Relaxed surfaces of Ti3CuO (Cmcm)

Miller indices refer to the conventional cell with roughly a = 3.1 Å, b = 10.4 Å, c = 8.2 Å. A slab's termination, or an adsorbate's site, needn't be the most stable one. Unless it was free, the lattice is the bulk crystal's, which may come from another functional.

A (130) slab with OH added as an adsorbate (8 Cu, 1 H, 9 O and 24 Ti atoms), relaxed in RPBE with the first 20 atoms held:
42
Lattice="7.0261 0 0 0 8.3042 0 0 0 22.7905" pbc="T T F"
Cu 1.926 6.228 6.259
O 4.985 0.046 6.521
O 4.985 4.106 6.521
Ti 4.557 6.228 6.524
Ti 6.999 4.485 6.553
Ti 6.999 7.971 6.553
Ti 2.985 0.439 7.011
Ti 2.985 3.713 7.011
Cu 0.95 2.076 7.057
Ti 5.312 2.076 7.138
Cu 6.978 6.228 8.349
Ti 4.976 4.533 8.728
Ti 2.608 6.228 8.679
Ti 4.976 7.923 8.728
O 2.911 0.021 9.042
O 2.911 4.131 9.042
Ti 0.848 0.42 9.169
Ti 0.848 3.732 9.169
Ti 3.321 2.076 9.365
Cu 5.905 2.076 9.614
Cu 4.819 6.228 10.787
Ti 0.394 6.228 10.935
Ti 2.862 4.545 11.105
Ti 2.862 7.911 11.105
O 0.821 4.175 11.269
O 0.821 8.281 11.269
Ti 5.805 0.372 11.563
Ti 1.135 2.076 11.623
Ti 5.805 3.78 11.563
Cu 3.807 2.076 11.899
Cu 2.94 6.228 13.123
Ti 0.812 4.612 13.316
Ti 5.543 6.228 13.285
Ti 0.811 7.844 13.316
O 5.739 0.057 13.744
Ti 3.746 0.354 13.707
Ti 3.747 3.798 13.707
O 5.739 4.095 13.744
Ti 6.241 2.076 13.772
Cu 1.81 2.076 14.065
O 0.197 6.228 14.592
H 0.233 6.23 15.561

A (130) slab with H added as an adsorbate (8 Cu, 1 H, 8 O and 24 Ti atoms), relaxed in r2SCAN with the first 20 atoms held:
41
Lattice="6.9257 0 0 0 8.1711 0 0 0 22.6803" pbc="T T F"
Cu 1.879 6.128 6.305
O 4.901 0.035 6.53
O 4.901 4.05 6.53
Ti 6.898 4.417 6.525
Ti 4.463 6.128 6.5
Ti 6.898 7.84 6.525
Ti 2.924 0.442 6.997
Ti 2.924 3.643 6.997
Cu 0.913 2.043 7.074
Ti 5.23 2.043 7.119
Cu 6.888 6.128 8.288
Ti 2.562 6.128 8.648
Ti 4.905 4.473 8.699
Ti 4.905 7.783 8.699
O 2.869 0.023 9.002
O 2.869 4.063 9.002
Ti 0.834 0.409 9.129
Ti 0.834 3.677 9.129
Ti 3.29 2.043 9.346
Cu 5.833 2.043 9.547
Cu 4.758 6.128 10.631
Ti 0.375 6.128 10.833
Ti 2.829 4.501 11.06
Ti 2.829 7.756 11.06
O 0.797 4.108 11.188
O 0.797 8.148 11.188
Ti 5.691 0.379 11.485
Ti 1.117 2.043 11.516
Ti 5.691 3.707 11.485
Cu 3.715 2.043 11.841
Cu 2.745 6.128 13.125
Ti 5.32 6.128 13.073
Ti 0.745 4.52 13.194
Ti 0.745 7.737 13.194
O 5.705 4.143 13.639
O 5.705 8.114 13.639
Ti 3.714 0.398 13.686
Ti 6.09 2.043 13.704
Ti 3.713 3.688 13.686
Cu 1.735 2.043 13.85
H 4.37 2.043 14.648

A (130) slab with H added as an adsorbate (8 Cu, 1 H, 8 O and 24 Ti atoms), relaxed in r2SCAN with the first 20 atoms held:
41
Lattice="6.9257 0 0 0 8.1711 0 0 0 22.6803" pbc="T T F"
Cu 1.879 6.128 6.305
O 4.901 0.035 6.53
O 4.901 4.05 6.53
Ti 6.898 4.417 6.525
Ti 4.463 6.128 6.5
Ti 6.898 7.84 6.525
Ti 2.924 0.442 6.997
Ti 2.924 3.643 6.997
Cu 0.913 2.043 7.074
Ti 5.23 2.043 7.119
Cu 6.888 6.128 8.288
Ti 2.562 6.128 8.648
Ti 4.905 4.473 8.699
Ti 4.905 7.783 8.699
O 2.869 0.023 9.002
O 2.869 4.063 9.002
Ti 0.834 0.409 9.129
Ti 0.834 3.677 9.129
Ti 3.29 2.043 9.346
Cu 5.833 2.043 9.547
Cu 4.73 6.128 10.708
Ti 0.351 6.128 10.828
Ti 2.814 4.485 11.046
Ti 2.814 7.772 11.046
O 0.789 4.112 11.187
O 0.789 8.144 11.187
Ti 5.69 0.384 11.487
Ti 1.101 2.043 11.524
Ti 5.69 3.702 11.487
Cu 3.7 2.043 11.884
Cu 2.817 6.128 13.073
Ti 5.43 6.128 13.14
Ti 0.753 4.541 13.191
Ti 0.753 7.716 13.191
O 5.667 0.018 13.642
Ti 3.68 0.322 13.64
Ti 3.68 3.764 13.64
O 5.667 4.068 13.642
Ti 6.15 2.043 13.685
Cu 1.79 2.043 13.87
H 0.178 6.128 14.146

A (130) slab with CO added as an adsorbate (1 C, 8 Cu, 9 O and 24 Ti atoms), relaxed in r2SCAN with the first 20 atoms held:
42
Lattice="6.9257 0 0 0 8.1711 0 0 0 22.6803" pbc="T T F"
Cu 1.879 6.128 6.305
O 4.901 0.035 6.53
O 4.901 4.05 6.53
Ti 6.898 4.417 6.525
Ti 4.463 6.128 6.5
Ti 6.898 7.84 6.525
Ti 2.924 0.442 6.997
Ti 2.924 3.643 6.997
Cu 0.913 2.043 7.074
Ti 5.23 2.043 7.119
Cu 6.888 6.128 8.288
Ti 2.562 6.128 8.648
Ti 4.905 4.473 8.699
Ti 4.905 7.783 8.699
O 2.869 0.023 9.002
O 2.869 4.063 9.002
Ti 0.834 0.409 9.129
Ti 0.834 3.677 9.129
Ti 3.29 2.043 9.346
Cu 5.833 2.043 9.547
Cu 4.759 6.13 10.605
Ti 0.396 6.128 10.848
Ti 2.837 4.483 11.049
Ti 2.825 7.761 11.033
O 0.806 4.081 11.195
O 0.802 8.164 11.186
Ti 5.701 0.39 11.472
Ti 5.705 3.692 11.464
Ti 1.135 2.031 11.608
Cu 3.733 2.062 11.826
Ti 5.332 6.128 12.996
Cu 2.689 6.124 13.07
Ti 0.738 4.499 13.199
Ti 0.705 7.763 13.194
O 5.719 4.205 13.561
O 5.679 8.081 13.611
Ti 3.692 0.318 13.667
Ti 3.726 3.793 13.759
Ti 5.852 2.05 13.87
Cu 1.756 2.05 14.035
C 3.815 1.894 14.801
O 4.51 2.849 15.404

A (130) slab with CO added as an adsorbate (1 C, 8 Cu, 9 O and 24 Ti atoms), relaxed in r2SCAN with the first 20 atoms held:
42
Lattice="6.9257 0 0 0 8.1711 0 0 0 22.6803" pbc="T T F"
Cu 1.879 6.128 6.305
O 4.901 0.035 6.53
O 4.901 4.05 6.53
Ti 6.898 4.417 6.525
Ti 4.463 6.128 6.5
Ti 6.898 7.84 6.525
Ti 2.924 0.442 6.997
Ti 2.924 3.643 6.997
Cu 0.913 2.043 7.074
Ti 5.23 2.043 7.119
Cu 6.888 6.128 8.288
Ti 2.562 6.128 8.648
Ti 4.905 4.473 8.699
Ti 4.905 7.783 8.699
O 2.869 0.023 9.002
O 2.869 4.063 9.002
Ti 0.834 0.409 9.129
Ti 0.834 3.677 9.129
Ti 3.29 2.043 9.346
Cu 5.833 2.043 9.547
Cu 4.753 6.128 10.622
Ti 0.386 6.129 10.837
Ti 2.818 4.494 11.05
Ti 2.818 7.763 11.051
O 0.803 4.1 11.186
O 0.804 8.157 11.186
Ti 5.708 0.376 11.47
Ti 5.708 3.71 11.469
Ti 1.146 2.043 11.587
Cu 3.789 2.042 11.79
Ti 5.295 6.129 13.046
Cu 2.731 6.129 13.121
Ti 0.731 4.516 13.186
Ti 0.73 7.741 13.186
O 5.692 4.199 13.614
O 5.691 8.059 13.616
Ti 6.012 2.043 13.677
Ti 3.704 3.673 13.748
Ti 3.703 0.412 13.751
Cu 1.492 2.044 14.104
C 3.142 2.042 14.868
O 4.504 2.046 15.001

A (130) slab (8 Cu, 8 O and 24 Ti atoms), relaxed in HSE06+D4 with the first 20 atoms held:
40
Lattice="6.9257 0 0 0 8.1711 0 0 0 22.6803" pbc="T T F"
Cu 1.879 6.128 6.305
O 4.901 0.035 6.53
O 4.901 4.05 6.53
Ti 6.898 4.417 6.525
Ti 4.463 6.128 6.5
Ti 6.898 7.84 6.525
Ti 2.924 0.442 6.997
Ti 2.924 3.643 6.997
Cu 0.913 2.043 7.074
Ti 5.23 2.043 7.119
Cu 6.888 6.128 8.288
Ti 2.562 6.128 8.648
Ti 4.905 4.473 8.699
Ti 4.905 7.783 8.699
O 2.869 0.023 9.002
O 2.869 4.063 9.002
Ti 0.834 0.409 9.129
Ti 0.834 3.677 9.129
Ti 3.29 2.043 9.346
Cu 5.833 2.043 9.547
Cu 4.711 6.128 10.625
Ti 0.354 6.128 10.789
Ti 2.776 4.495 11.014
Ti 2.776 7.761 11.014
O 0.772 4.107 11.141
O 0.772 8.15 11.141
Ti 5.695 0.368 11.444
Ti 5.695 3.717 11.444
Ti 1.112 2.043 11.523
Cu 3.724 2.043 11.838
Ti 5.384 6.128 13.02
Ti 0.712 4.531 13.124
Cu 2.758 6.128 13.052
Ti 0.712 7.725 13.124
Ti 3.699 0.317 13.557
Ti 6.11 2.043 13.599
Ti 3.699 3.768 13.557
O 5.678 4.119 13.594
O 5.678 8.137 13.594
Cu 1.781 2.043 13.894

A (130) slab with H added as an adsorbate (8 Cu, 1 H, 8 O and 24 Ti atoms), relaxed in HSE06+D4 with the first 20 atoms held:
41
Lattice="6.9257 0 0 0 8.1711 0 0 0 22.6803" pbc="T T F"
Cu 1.879 6.128 6.305
O 4.901 0.035 6.53
O 4.901 4.05 6.53
Ti 6.898 4.417 6.525
Ti 4.463 6.128 6.5
Ti 6.898 7.84 6.525
Ti 2.924 0.442 6.997
Ti 2.924 3.643 6.997
Cu 0.913 2.043 7.074
Ti 5.23 2.043 7.119
Cu 6.888 6.128 8.288
Ti 2.562 6.128 8.648
Ti 4.905 4.473 8.699
Ti 4.905 7.783 8.699
O 2.869 0.023 9.002
O 2.869 4.063 9.002
Ti 0.834 0.409 9.129
Ti 0.834 3.677 9.129
Ti 3.29 2.043 9.346
Cu 5.833 2.043 9.547
Cu 4.698 6.128 10.697
Ti 0.333 6.128 10.791
Ti 2.763 4.498 11.01
Ti 2.763 7.759 11.01
O 0.764 4.111 11.143
O 0.764 8.146 11.143
Ti 5.7 0.372 11.445
Ti 5.7 3.714 11.445
Ti 1.113 2.043 11.506
Cu 3.709 2.043 11.85
Cu 2.81 6.128 13.037
Ti 0.723 4.534 13.118
Ti 5.455 6.128 13.095
Ti 0.723 7.722 13.118
Ti 3.689 0.287 13.548
Ti 3.689 3.798 13.548
O 5.659 0.019 13.591
Ti 6.129 2.043 13.6
O 5.659 4.066 13.591
Cu 1.8 2.043 13.873
H 0.195 6.128 14.078

A (130) slab with H added as an adsorbate (8 Cu, 1 H, 8 O and 24 Ti atoms), relaxed in HSE06+D4 with the first 20 atoms held:
41
Lattice="6.9257 0 0 0 8.1711 0 0 0 22.6803" pbc="T T F"
Cu 1.879 6.128 6.305
O 4.901 0.035 6.53
O 4.901 4.05 6.53
Ti 6.898 4.417 6.525
Ti 4.463 6.128 6.5
Ti 6.898 7.84 6.525
Ti 2.924 0.442 6.997
Ti 2.924 3.643 6.997
Cu 0.913 2.043 7.074
Ti 5.23 2.043 7.119
Cu 6.888 6.128 8.288
Ti 2.562 6.128 8.648
Ti 4.905 4.473 8.699
Ti 4.905 7.783 8.699
O 2.869 0.023 9.002
O 2.869 4.063 9.002
Ti 0.834 0.409 9.129
Ti 0.834 3.677 9.129
Ti 3.29 2.043 9.346
Cu 5.833 2.043 9.547
Cu 4.718 6.128 10.625
Ti 0.359 6.128 10.789
Ti 2.779 4.502 11.022
Ti 2.779 7.755 11.022
O 0.777 4.106 11.152
O 0.777 8.151 11.152
Ti 5.705 0.36 11.455
Ti 1.132 2.043 11.505
Ti 5.705 3.726 11.455
Cu 3.742 2.043 11.777
Ti 5.358 6.128 13.039
Ti 0.717 4.53 13.136
Cu 2.76 6.128 13.06
Ti 0.717 7.726 13.136
Ti 3.732 0.393 13.584
Ti 6.078 2.043 13.643
Ti 3.732 3.692 13.584
O 5.71 4.143 13.595
O 5.71 8.114 13.595
Cu 1.745 2.043 13.855
H 4.338 2.043 14.545

A (130) slab with CO added as an adsorbate (1 C, 8 Cu, 9 O and 24 Ti atoms), relaxed in HSE06+D4 with the first 20 atoms held:
42
Lattice="6.9257 0 0 0 8.1711 0 0 0 22.6803" pbc="T T F"
Cu 1.879 6.128 6.305
O 4.901 0.035 6.53
O 4.901 4.05 6.53
Ti 6.898 4.417 6.525
Ti 4.463 6.128 6.5
Ti 6.898 7.84 6.525
Ti 2.924 0.442 6.997
Ti 2.924 3.643 6.997
Cu 0.913 2.043 7.074
Ti 5.23 2.043 7.119
Cu 6.888 6.128 8.288
Ti 2.562 6.128 8.648
Ti 4.905 4.473 8.699
Ti 4.905 7.783 8.699
O 2.869 0.023 9.002
O 2.869 4.063 9.002
Ti 0.834 0.409 9.129
Ti 0.834 3.677 9.129
Ti 3.29 2.043 9.346
Cu 5.833 2.043 9.547
Cu 4.728 6.132 10.602
Ti 0.4 6.13 10.809
Ti 2.807 4.469 11.014
Ti 2.787 7.764 10.996
O 0.794 8.168 11.147
O 0.804 4.078 11.156
Ti 5.725 0.367 11.447
Ti 5.739 3.72 11.431
Ti 1.143 2.029 11.581
Cu 3.779 2.07 11.763
Cu 2.712 6.125 13.009
Ti 5.372 6.13 12.959
Ti 0.728 4.507 13.144
Ti 0.693 7.764 13.14
O 5.737 4.213 13.522
Ti 3.729 0.351 13.584
O 5.687 8.071 13.573
Ti 3.783 3.77 13.703
Ti 5.863 2.052 13.798
Cu 1.769 2.048 14.009
C 3.862 1.894 14.723
O 4.555 2.837 15.341

A (130) slab with H added as an adsorbate (8 Cu, 1 H, 8 O and 24 Ti atoms), relaxed in RPBE with the first 21 atoms held:
41
Lattice="7.0261 0 0 0 8.3042 0 0 0 22.7905" pbc="T T F"
Cu 1.926 6.228 6.259
O 4.985 0.046 6.521
O 4.985 4.106 6.521
Ti 4.557 6.228 6.524
Ti 6.999 4.485 6.553
Ti 6.999 7.971 6.553
Ti 2.985 0.439 7.011
Ti 2.985 3.713 7.011
Cu 0.95 2.076 7.057
Ti 5.312 2.076 7.138
Cu 6.978 6.228 8.349
Ti 4.976 4.533 8.728
Ti 2.608 6.228 8.679
Ti 4.976 7.923 8.728
O 2.911 0.021 9.042
O 2.911 4.131 9.042
Ti 0.848 0.42 9.169
Ti 0.848 3.732 9.169
Ti 3.321 2.076 9.365
Cu 5.905 2.076 9.614
Cu 4.851 6.228 10.677
Ti 0.401 6.228 10.915
Ti 2.876 4.571 11.116
Ti 2.876 7.886 11.116
O 0.819 4.178 11.256
O 0.819 8.278 11.256
Ti 5.787 0.379 11.561
Ti 1.126 2.076 11.607
Ti 5.787 3.773 11.561
Cu 3.78 2.076 11.929
Cu 2.838 6.228 13.207
Ti 5.509 6.228 13.214
Ti 0.751 4.607 13.283
Ti 0.751 7.85 13.283
Ti 3.74 0.326 13.717
Ti 3.74 3.827 13.717
O 5.742 0.014 13.752
Ti 6.219 2.076 13.761
O 5.743 4.138 13.753
Cu 1.804 2.076 14.027
H 0.174 6.228 14.231

A (130) slab with OH added as an adsorbate (8 Cu, 1 H, 9 O and 24 Ti atoms), relaxed in RPBE with the first 21 atoms held:
42
Lattice="7.0261 0 0 0 8.3042 0 0 0 22.7905" pbc="T T F"
Cu 1.926 6.228 6.259
O 4.985 0.046 6.521
O 4.985 4.106 6.521
Ti 4.557 6.228 6.524
Ti 6.999 4.485 6.553
Ti 6.999 7.971 6.553
Ti 2.985 0.439 7.011
Ti 2.985 3.713 7.011
Cu 0.95 2.076 7.057
Ti 5.312 2.076 7.138
Cu 6.978 6.228 8.349
Ti 4.976 4.533 8.728
Ti 2.608 6.228 8.679
Ti 4.976 7.923 8.728
O 2.911 0.021 9.042
O 2.911 4.131 9.042
Ti 0.848 0.42 9.169
Ti 0.848 3.732 9.169
Ti 3.321 2.076 9.365
Cu 5.905 2.076 9.614
Cu 4.851 6.228 10.677
Ti 0.407 6.228 10.93
Ti 2.871 4.561 11.108
Ti 2.871 7.895 11.108
O 0.826 4.175 11.267
O 0.826 8.281 11.266
Ti 5.802 0.372 11.553
Ti 1.138 2.076 11.623
Ti 5.802 3.781 11.553
Cu 3.804 2.076 11.895
Cu 2.91 6.228 13.155
Ti 5.511 6.229 13.234
Ti 0.794 4.611 13.312
Ti 0.793 7.846 13.312
O 5.723 0.058 13.729
Ti 3.734 0.355 13.703
Ti 3.734 3.798 13.703
O 5.723 4.094 13.729
Ti 6.228 2.076 13.764
Cu 1.794 2.076 14.067
O 0.152 6.228 14.567
H 0.146 6.23 15.537

A (130) slab with CO added as an adsorbate (1 C, 8 Cu, 9 O and 24 Ti atoms), relaxed in RPBE with the first 20 atoms held:
42
Lattice="7.0261 0 0 0 8.3042 0 0 0 22.7905" pbc="T T F"
Cu 1.926 6.228 6.259
O 4.985 0.046 6.521
O 4.985 4.106 6.521
Ti 4.557 6.228 6.524
Ti 6.999 4.485 6.553
Ti 6.999 7.971 6.553
Ti 2.985 0.439 7.011
Ti 2.985 3.713 7.011
Cu 0.95 2.076 7.057
Ti 5.312 2.076 7.138
Cu 6.978 6.228 8.349
Ti 4.976 4.533 8.728
Ti 2.608 6.228 8.679
Ti 4.976 7.923 8.728
O 2.911 0.021 9.042
O 2.911 4.131 9.042
Ti 0.848 0.42 9.169
Ti 0.848 3.732 9.169
Ti 3.321 2.076 9.365
Cu 5.905 2.076 9.614
Cu 4.847 6.23 10.662
Ti 0.431 6.228 10.939
Ti 2.888 4.553 11.117
Ti 2.875 7.891 11.098
O 0.832 4.147 11.264
O 0.825 8.296 11.257
Ti 5.807 3.769 11.547
Ti 5.8 0.382 11.557
Ti 1.156 2.062 11.681
Cu 3.817 2.099 11.873
Ti 5.42 6.228 13.101
Cu 2.741 6.22 13.177
Ti 0.752 4.561 13.292
Ti 0.72 7.895 13.292
O 5.81 4.281 13.687
O 5.774 8.196 13.736
Ti 3.765 0.357 13.765
Ti 3.8 3.831 13.866
Ti 5.951 2.078 13.953
Cu 1.77 2.074 14.179
C 3.907 1.918 14.938
O 4.551 2.89 15.577

A (130) slab with CO added as an adsorbate (1 C, 8 Cu, 9 O and 24 Ti atoms), relaxed in RPBE with the first 20 atoms held:
42
Lattice="7.0261 0 0 0 8.3042 0 0 0 22.7905" pbc="T T F"
Cu 1.926 6.228 6.259
O 4.985 0.046 6.521
O 4.985 4.106 6.521
Ti 4.557 6.228 6.524
Ti 6.999 4.485 6.553
Ti 6.999 7.971 6.553
Ti 2.985 0.439 7.011
Ti 2.985 3.713 7.011
Cu 0.95 2.076 7.057
Ti 5.312 2.076 7.138
Cu 6.978 6.228 8.349
Ti 4.976 4.533 8.728
Ti 2.608 6.228 8.679
Ti 4.976 7.923 8.728
O 2.911 0.021 9.042
O 2.911 4.131 9.042
Ti 0.848 0.42 9.169
Ti 0.848 3.732 9.169
Ti 3.321 2.076 9.365
Cu 5.905 2.076 9.614
Cu 4.845 6.231 10.641
Ti 0.421 6.229 10.926
Ti 2.888 4.563 11.114
Ti 2.879 7.897 11.108
O 0.819 4.165 11.254
O 0.815 8.3 11.256
Ti 5.773 0.381 11.546
Ti 5.771 3.766 11.547
Ti 1.139 2.081 11.632
Cu 3.764 2.057 11.943
Ti 5.391 6.218 13.086
Cu 2.739 6.246 13.243
Ti 0.722 4.587 13.281
Ti 0.701 7.862 13.268
O 5.781 4.265 13.704
O 5.775 8.169 13.708
Ti 3.796 3.801 13.819
Ti 3.81 0.37 13.919
Ti 5.962 2.098 13.916
Cu 1.594 2.093 14.124
C 4.354 2.071 15.044
O 3.166 1.653 15.483

A (130) slab with CH3 added as an adsorbate (1 C, 8 Cu, 3 H, 8 O and 24 Ti atoms), relaxed in RPBE with the first 20 atoms held:
44
Lattice="7.0261 0 0 0 8.3042 0 0 0 22.7905" pbc="T T F"
Cu 1.926 6.228 6.259
O 4.985 0.046 6.521
O 4.985 4.106 6.521
Ti 4.557 6.228 6.524
Ti 6.999 4.485 6.553
Ti 6.999 7.971 6.553
Ti 2.985 0.439 7.011
Ti 2.985 3.713 7.011
Cu 0.95 2.076 7.057
Ti 5.312 2.076 7.138
Cu 6.978 6.228 8.349
Ti 4.976 4.533 8.728
Ti 2.608 6.228 8.679
Ti 4.976 7.923 8.728
O 2.911 0.021 9.042
O 2.911 4.131 9.042
Ti 0.848 0.42 9.169
Ti 0.848 3.732 9.169
Ti 3.321 2.076 9.365
Cu 5.905 2.076 9.614
Cu 4.82 6.228 10.792
Ti 0.395 6.228 10.932
Ti 2.863 4.546 11.106
Ti 2.863 7.91 11.105
O 0.818 4.176 11.263
O 0.818 8.28 11.263
Ti 5.799 0.379 11.563
Ti 1.127 2.076 11.616
Ti 5.799 3.773 11.563
Cu 3.79 2.076 11.918
Cu 2.914 6.228 13.122
Ti 0.777 4.626 13.308
Ti 5.583 6.228 13.312
Ti 0.777 7.83 13.308
O 5.76 0.044 13.745
Ti 3.761 0.333 13.709
Ti 3.761 3.818 13.709
O 5.76 4.108 13.745
Ti 6.245 2.076 13.768
Cu 1.829 2.076 14.039
C 0.16 6.228 15.022
H 0.69 5.358 15.473
H 6.177 6.229 15.506
H 0.69 7.1 15.472

A (130) slab with CH3 added as an adsorbate (1 C, 8 Cu, 3 H, 8 O and 24 Ti atoms), relaxed in RPBE with the first 20 atoms held:
44
Lattice="7.0261 0 0 0 8.3042 0 0 0 22.7905" pbc="T T F"
Cu 1.926 6.228 6.259
O 4.985 0.046 6.521
O 4.985 4.106 6.521
Ti 4.557 6.228 6.524
Ti 6.999 4.485 6.553
Ti 6.999 7.971 6.553
Ti 2.985 0.439 7.011
Ti 2.985 3.713 7.011
Cu 0.95 2.076 7.057
Ti 5.312 2.076 7.138
Cu 6.978 6.228 8.349
Ti 4.976 4.533 8.728
Ti 2.608 6.228 8.679
Ti 4.976 7.923 8.728
O 2.911 0.021 9.042
O 2.911 4.131 9.042
Ti 0.848 0.42 9.169
Ti 0.848 3.732 9.169
Ti 3.321 2.076 9.365
Cu 5.905 2.076 9.614
Cu 4.855 6.228 10.675
Ti 0.411 6.228 10.921
Ti 2.879 4.583 11.133
Ti 2.879 7.874 11.133
O 0.819 4.176 11.256
O 0.819 8.28 11.256
Ti 5.788 0.371 11.564
Ti 1.143 2.076 11.576
Ti 5.789 3.782 11.563
Cu 3.807 2.076 11.889
Ti 5.401 6.228 13.163
Ti 0.753 4.567 13.29
Cu 2.774 6.228 13.275
Ti 0.753 7.89 13.29
Ti 3.782 0.416 13.791
Ti 6.146 2.077 13.789
Ti 3.783 3.736 13.791
O 5.795 4.238 13.759
O 5.795 8.22 13.759
Cu 1.728 2.077 13.992
C 4.582 2.077 15.518
H 4.089 1.21 16.008
H 5.615 2.08 15.966
H 4.084 2.942 16.008

A (130) slab with S added as an adsorbate (8 Cu, 8 O, 1 S and 24 Ti atoms), relaxed in RPBE with the first 20 atoms held:
41
Lattice="7.0261 0 0 0 8.3042 0 0 0 22.7905" pbc="T T F"
Cu 1.926 6.228 6.259
O 4.985 0.046 6.521
O 4.985 4.106 6.521
Ti 4.557 6.228 6.524
Ti 6.999 4.485 6.553
Ti 6.999 7.971 6.553
Ti 2.985 0.439 7.011
Ti 2.985 3.713 7.011
Cu 0.95 2.076 7.057
Ti 5.312 2.076 7.138
Cu 6.978 6.228 8.349
Ti 4.976 4.533 8.728
Ti 2.608 6.228 8.679
Ti 4.976 7.923 8.728
O 2.911 0.021 9.042
O 2.911 4.131 9.042
Ti 0.848 0.42 9.169
Ti 0.848 3.732 9.169
Ti 3.321 2.076 9.365
Cu 5.905 2.076 9.614
Cu 4.853 6.228 10.654
Ti 0.414 6.228 10.923
Ti 2.878 4.568 11.113
Ti 2.878 7.888 11.113
O 0.815 4.161 11.25
O 0.815 8.295 11.25
Ti 5.772 0.396 11.571
Ti 1.129 2.076 11.649
Ti 5.772 3.756 11.571
Cu 3.768 2.076 11.966
Ti 5.448 6.228 13.099
Cu 2.749 6.228 13.227
Ti 0.737 4.564 13.272
Ti 0.737 7.892 13.272
O 5.787 4.259 13.748
O 5.787 8.197 13.748
Ti 3.779 0.242 13.794
Ti 3.779 3.91 13.794
Ti 6.072 2.076 13.881
Cu 1.731 2.076 14.148
S 3.88 2.076 15.363

A (130) slab with S added as an adsorbate (8 Cu, 8 O, 1 S and 24 Ti atoms), relaxed in RPBE with the first 20 atoms held:
41
Lattice="7.0261 0 0 0 8.3042 0 0 0 22.7905" pbc="T T F"
Cu 1.926 6.228 6.259
O 4.985 0.046 6.521
O 4.985 4.106 6.521
Ti 4.557 6.228 6.524
Ti 6.999 4.485 6.553
Ti 6.999 7.971 6.553
Ti 2.985 0.439 7.011
Ti 2.985 3.713 7.011
Cu 0.95 2.076 7.057
Ti 5.312 2.076 7.138
Cu 6.978 6.228 8.349
Ti 4.976 4.533 8.728
Ti 2.608 6.228 8.679
Ti 4.976 7.923 8.728
O 2.911 0.021 9.042
O 2.911 4.131 9.042
Ti 0.848 0.42 9.169
Ti 0.848 3.732 9.169
Ti 3.321 2.076 9.365
Cu 5.905 2.076 9.614
Cu 4.843 6.236 10.703
Ti 0.418 6.239 10.944
Ti 2.892 4.552 11.088
Ti 2.866 7.922 11.108
O 0.824 4.17 11.246
O 0.802 8.288 11.281
Ti 5.766 0.389 11.55
Ti 1.109 2.067 11.615
Ti 5.78 3.781 11.557
Cu 3.748 2.052 11.992
Cu 2.826 6.214 13.103
Ti 5.477 6.244 13.167
Ti 0.769 4.594 13.276
Ti 0.794 7.948 13.375
Ti 3.798 3.831 13.714
O 5.776 8.277 13.737
Ti 6.155 2.103 13.75
O 5.799 4.228 13.775
Ti 3.759 0.293 13.862
Cu 1.776 2.214 14.102
S 1.932 0.307 15.38
